Relaxed structures: P-3m1 BaMg2P2(0001) on P-3m1 Pr2O3(0001)

7 cells of BaMg2P2(0001) on 9 of Pr2O3(0001), with [41-50] along [11-20]; the film is strained by +1.2% and +1.2% in the plane and −0.6% along its normal. The learned potential PET-MAD placed the film on the substrate, for up to three pairs of terminations. DFT then relaxed up to 6 Å on each side of the interface, with the rest of the substrate held and the rest of the film rigid, and the same atoms of each slab alone.

The interface (21 Ba, 42 Mg, 81 O, 42 P and 54 Pr atoms), relaxed in r2SCAN+rVV10:
240
Lattice="11.6454 0 0 -5.8227 10.0852 0 0 0 53.76" pbc="T T F"
O -0.001 2.239 7.241
O 3.881 2.239 7.241
O 7.763 2.239 7.241
O -1.942 5.6 7.241
O 1.94 5.6 7.241
O 5.822 5.6 7.241
O -3.883 8.962 7.241
O -0.001 8.962 7.241
O 3.881 8.962 7.241
Pr 1.939 1.116 7.898
Pr 5.821 1.116 7.898
Pr 9.703 1.116 7.898
Pr -0.002 4.478 7.898
Pr 3.88 4.478 7.898
Pr 7.762 4.478 7.898
Pr -1.943 7.84 7.898
Pr 1.939 7.84 7.898
Pr 5.821 7.84 7.898
O 0.003 0.006 9.451
O 3.885 0.006 9.451
O 7.767 0.006 9.451
O -1.938 3.368 9.451
O 1.944 3.368 9.451
O 5.826 3.368 9.451
O -3.879 6.73 9.451
O 0.003 6.73 9.451
O 3.885 6.73 9.451
Pr -0.002 2.24 10.965
Pr 3.879 2.24 10.965
Pr 7.761 2.24 10.965
Pr -1.943 5.601 10.965
Pr 1.939 5.601 10.965
Pr 5.82 5.601 10.965
Pr -3.884 8.963 10.965
Pr -0.002 8.963 10.965
Pr 3.88 8.963 10.965
O 1.943 1.121 11.649
O 5.825 1.121 11.649
O 9.706 1.121 11.649
O 0.002 4.483 11.649
O 3.884 4.483 11.649
O 7.766 4.483 11.649
O -1.939 7.845 11.649
O 1.943 7.845 11.649
O 5.825 7.845 11.649
O 0 2.241 13.44
O 3.882 2.241 13.44
O 7.764 2.241 13.44
O -1.941 5.603 13.44
O 1.941 5.603 13.44
O 5.823 5.603 13.44
O -3.882 8.965 13.44
O 0 8.965 13.44
O 3.882 8.965 13.44
Pr 1.941 1.121 14.089
Pr 5.823 1.121 14.089
Pr 9.705 1.121 14.089
Pr 0 4.482 14.089
Pr 3.882 4.482 14.089
Pr 7.764 4.482 14.089
Pr -1.941 7.844 14.089
Pr 1.941 7.844 14.089
Pr 5.823 7.844 14.089
O 0 0 15.576
O 3.882 0 15.576
O 7.764 0 15.576
O -1.941 3.362 15.576
O 1.941 3.362 15.576
O 5.823 3.362 15.576
O -3.882 6.723 15.576
O 0 6.723 15.576
O 3.882 6.723 15.576
Pr 0 2.241 17.063
Pr 3.882 2.241 17.063
Pr 7.764 2.241 17.063
Pr -1.941 5.603 17.063
Pr 1.941 5.603 17.063
Pr 5.823 5.603 17.063
Pr -3.882 8.965 17.063
Pr 0 8.965 17.063
Pr 3.882 8.965 17.063
O 1.941 1.121 17.712
O 5.823 1.121 17.712
O 9.705 1.121 17.712
O 0 4.482 17.712
O 3.882 4.482 17.712
O 7.764 4.482 17.712
O -1.941 7.844 17.712
O 1.941 7.844 17.712
O 5.823 7.844 17.712
O 0.112 2.3 19.46
O -1.947 5.477 19.461
O 1.834 5.672 19.461
O 5.77 5.658 19.463
O -3.904 8.893 19.463
O 3.955 8.982 19.463
O 7.761 2.163 19.63
O 3.95 2.28 19.631
O -0.068 9.005 19.63
Pr 2.012 1.046 20.119
Pr -0.001 4.483 20.137
Pr 7.663 4.458 20.118
Pr 1.97 7.944 20.118
Pr 9.84 1.142 20.182
Pr 3.794 4.59 20.182
Pr -1.992 7.716 20.182
Pr 5.823 7.844 20.16
Pr 5.822 1.121 20.305
O 0.361 0.438 21.657
O 5.576 3.912 21.728
O 7.957 6.194 21.656
O 3.321 6.822 21.658
O -2.295 9.599 21.728
O 2.537 10.025 21.727
O -1.767 3.127 21.928
O 2.056 3.634 21.93
O -0.295 6.691 21.93
O 5.821 7.846 22.582
O 5.821 1.122 22.85
Pr 6.131 5.656 23.242
Pr 3.769 8.672 23.242
Pr -4.084 9.21 23.243
Pr 8.127 1.711 23.33
Pr 0.304 2.299 23.279
Pr 4.158 2.825 23.331
Pr -2.048 5.312 23.279
Pr 1.738 5.842 23.28
Pr -0.646 8.916 23.331
O 10.303 0.732 23.97
O 2.449 1.336 23.98
O 7.692 3.935 23.98
O 3.918 5.201 23.971
O -2.583 7.52 23.971
O 1.498 8.181 23.98
O -0.003 4.484 24.098
Mg 10.657 0.371 25.876
Mg 3.017 1.374 25.902
Mg 7.439 3.425 25.902
Mg 4.053 5.688 25.876
Mg -3.073 7.394 25.876
Mg 1.182 8.655 25.902
Mg -0.003 4.484 26.056
P 5.82 7.847 26.096
P 8.207 0.8 26.473
P 4.906 3.352 26.474
P -1.476 9.302 26.473
P 0.713 2.068 26.768
P -2.453 5.073 26.769
P 1.732 6.312 26.768
Ba 5.82 1.123 28.637
Ba 9.915 2.592 28.733
Ba 2.499 3.935 28.733
Ba 6.621 5.477 28.683
Ba -0.778 6.927 28.733
Ba 3.367 8.337 28.683
Ba -4.174 9.725 28.683
P 10.811 0.163 30.783
P 3.324 1.603 30.783
P 7.483 3.044 30.783
P -0.003 4.485 30.783
P 4.156 5.926 30.783
P -3.33 7.366 30.783
P 0.829 8.807 30.783
Mg 8.315 0.642 31.538
Mg 0.829 2.083 31.538
Mg 4.988 3.523 31.538
Mg -2.498 4.964 31.538
Mg 1.661 6.405 31.538
Mg 5.82 7.846 31.538
Mg -1.666 9.286 31.538
Mg 10.809 0.161 33.391
Mg 3.323 1.601 33.391
Mg 7.482 3.042 33.391
Mg -0.004 4.483 33.391
Mg 4.155 5.924 33.391
Mg -3.331 7.364 33.391
Mg 0.828 8.805 33.391
P 8.315 0.641 34.147
P 0.829 2.082 34.147
P 4.988 3.522 34.147
P -2.499 4.963 34.147
P 1.66 6.404 34.147
P 5.819 7.845 34.147
P -1.667 9.285 34.147
Ba 5.819 1.122 36.233
Ba 9.978 2.563 36.233
Ba 2.491 4.004 36.233
Ba 6.65 5.445 36.233
Ba -0.836 6.885 36.233
Ba 3.323 8.326 36.233
Ba -4.163 9.767 36.233
P 10.811 0.163 38.318
P 3.324 1.603 38.318
P 7.483 3.044 38.318
P -0.003 4.485 38.318
P 4.156 5.926 38.318
P -3.33 7.366 38.318
P 0.829 8.807 38.318
Mg 8.315 0.642 39.073
Mg 0.829 2.083 39.073
Mg 4.988 3.523 39.073
Mg -2.498 4.964 39.073
Mg 1.661 6.405 39.073
Mg 5.82 7.846 39.073
Mg -1.666 9.286 39.073
Mg 10.809 0.161 40.926
Mg 3.323 1.601 40.926
Mg 7.482 3.042 40.926
Mg -0.004 4.483 40.926
Mg 4.155 5.924 40.926
Mg -3.331 7.364 40.926
Mg 0.828 8.805 40.926
P 8.315 0.641 41.681
P 0.829 2.082 41.681
P 4.988 3.522 41.681
P -2.499 4.963 41.681
P 1.66 6.404 41.681
P 5.819 7.845 41.681
P -1.667 9.285 41.681
Ba 5.817 1.122 43.748
Ba 9.976 2.562 43.748
Ba 2.49 4.003 43.748
Ba 6.649 5.444 43.748
Ba -0.837 6.885 43.748
Ba 3.322 8.325 43.748
Ba -4.164 9.766 43.748
P 10.809 0.157 45.905
P 3.323 1.598 45.905
P 7.482 3.039 45.905
P -0.004 4.479 45.905
P 4.155 5.92 45.905
P -3.331 7.361 45.905
P 0.828 8.802 45.905
Mg 8.312 0.636 46.443
Mg 0.826 2.076 46.443
Mg 4.985 3.517 46.443
Mg -2.501 4.958 46.443
Mg 1.658 6.399 46.443
Mg 5.817 7.839 46.443
Mg -1.669 9.28 46.443

The strained slab of P-3m1 BaMg2P2(0001) alone (21 Ba, 42 Mg and 42 P atoms), relaxed in r2SCAN+rVV10:
105
Lattice="11.6454 0 0 -5.8227 10.0852 0 0 0 33.6" pbc="T T F"
Mg 10.804 0.163 6.589
Mg 3.318 1.604 6.589
Mg 7.477 3.045 6.589
Mg -0.01 4.485 6.589
Mg 4.149 5.926 6.589
Mg -3.337 7.367 6.589
Mg 0.822 8.808 6.589
P 8.311 0.643 7.127
P 0.824 2.083 7.127
P 4.984 3.524 7.127
P -2.503 4.965 7.127
P 1.656 6.405 7.127
P 5.815 7.846 7.127
P -1.671 9.287 7.127
Ba 5.816 1.124 9.284
Ba 9.976 2.565 9.284
Ba 2.489 4.006 9.284
Ba 6.648 5.447 9.284
Ba -0.838 6.887 9.284
Ba 3.321 8.328 9.284
Ba -4.165 9.769 9.284
P 10.81 0.164 11.351
P 3.323 1.604 11.351
P 7.482 3.045 11.351
P -0.004 4.486 11.351
P 4.155 5.927 11.351
P -3.331 7.367 11.351
P 0.828 8.808 11.351
Mg 8.314 0.643 12.106
Mg 0.828 2.083 12.106
Mg 4.987 3.524 12.106
Mg -2.499 4.965 12.106
Mg 1.66 6.406 12.106
Mg 5.819 7.846 12.106
Mg -1.667 9.287 12.106
Mg 10.809 0.161 13.959
Mg 3.322 1.602 13.959
Mg 7.481 3.043 13.959
Mg -0.005 4.484 13.959
Mg 4.154 5.924 13.959
Mg -3.332 7.365 13.959
Mg 0.827 8.806 13.959
P 8.314 0.642 14.714
P 0.828 2.083 14.714
P 4.987 3.523 14.714
P -2.5 4.964 14.714
P 1.659 6.405 14.714
P 5.818 7.846 14.714
P -1.668 9.286 14.714
Ba 5.818 1.123 16.801
Ba 9.977 2.564 16.801
Ba 2.49 4.005 16.801
Ba 6.649 5.445 16.801
Ba -0.837 6.886 16.801
Ba 3.322 8.327 16.801
Ba -4.164 9.768 16.801
P 10.81 0.164 18.886
P 3.323 1.604 18.886
P 7.482 3.045 18.886
P -0.004 4.486 18.886
P 4.155 5.927 18.886
P -3.331 7.367 18.886
P 0.828 8.808 18.886
Mg 8.314 0.643 19.641
Mg 0.828 2.083 19.641
Mg 4.987 3.524 19.641
Mg -2.499 4.965 19.641
Mg 1.66 6.406 19.641
Mg 5.819 7.846 19.641
Mg -1.667 9.287 19.641
Mg 10.809 0.161 21.494
Mg 3.322 1.602 21.494
Mg 7.481 3.043 21.494
Mg -0.005 4.484 21.494
Mg 4.154 5.924 21.494
Mg -3.332 7.365 21.494
Mg 0.827 8.806 21.494
P 8.314 0.642 22.249
P 0.828 2.083 22.249
P 4.987 3.523 22.249
P -2.5 4.964 22.249
P 1.659 6.405 22.249
P 5.818 7.846 22.249
P -1.668 9.286 22.249
Ba 5.816 1.123 24.316
Ba 9.975 2.563 24.316
Ba 2.489 4.004 24.316
Ba 6.648 5.445 24.316
Ba -0.838 6.885 24.316
Ba 3.321 8.326 24.316
Ba -4.165 9.767 24.316
P 10.809 0.158 26.473
P 3.322 1.599 26.473
P 7.481 3.039 26.473
P -0.005 4.48 26.473
P 4.154 5.921 26.473
P -3.332 7.362 26.473
P 0.827 8.802 26.473
Mg 8.311 0.637 27.011
Mg 0.825 2.077 27.011
Mg 4.984 3.518 27.011
Mg -2.502 4.959 27.011
Mg 1.657 6.4 27.011
Mg 5.816 7.84 27.011
Mg -1.671 9.281 27.011
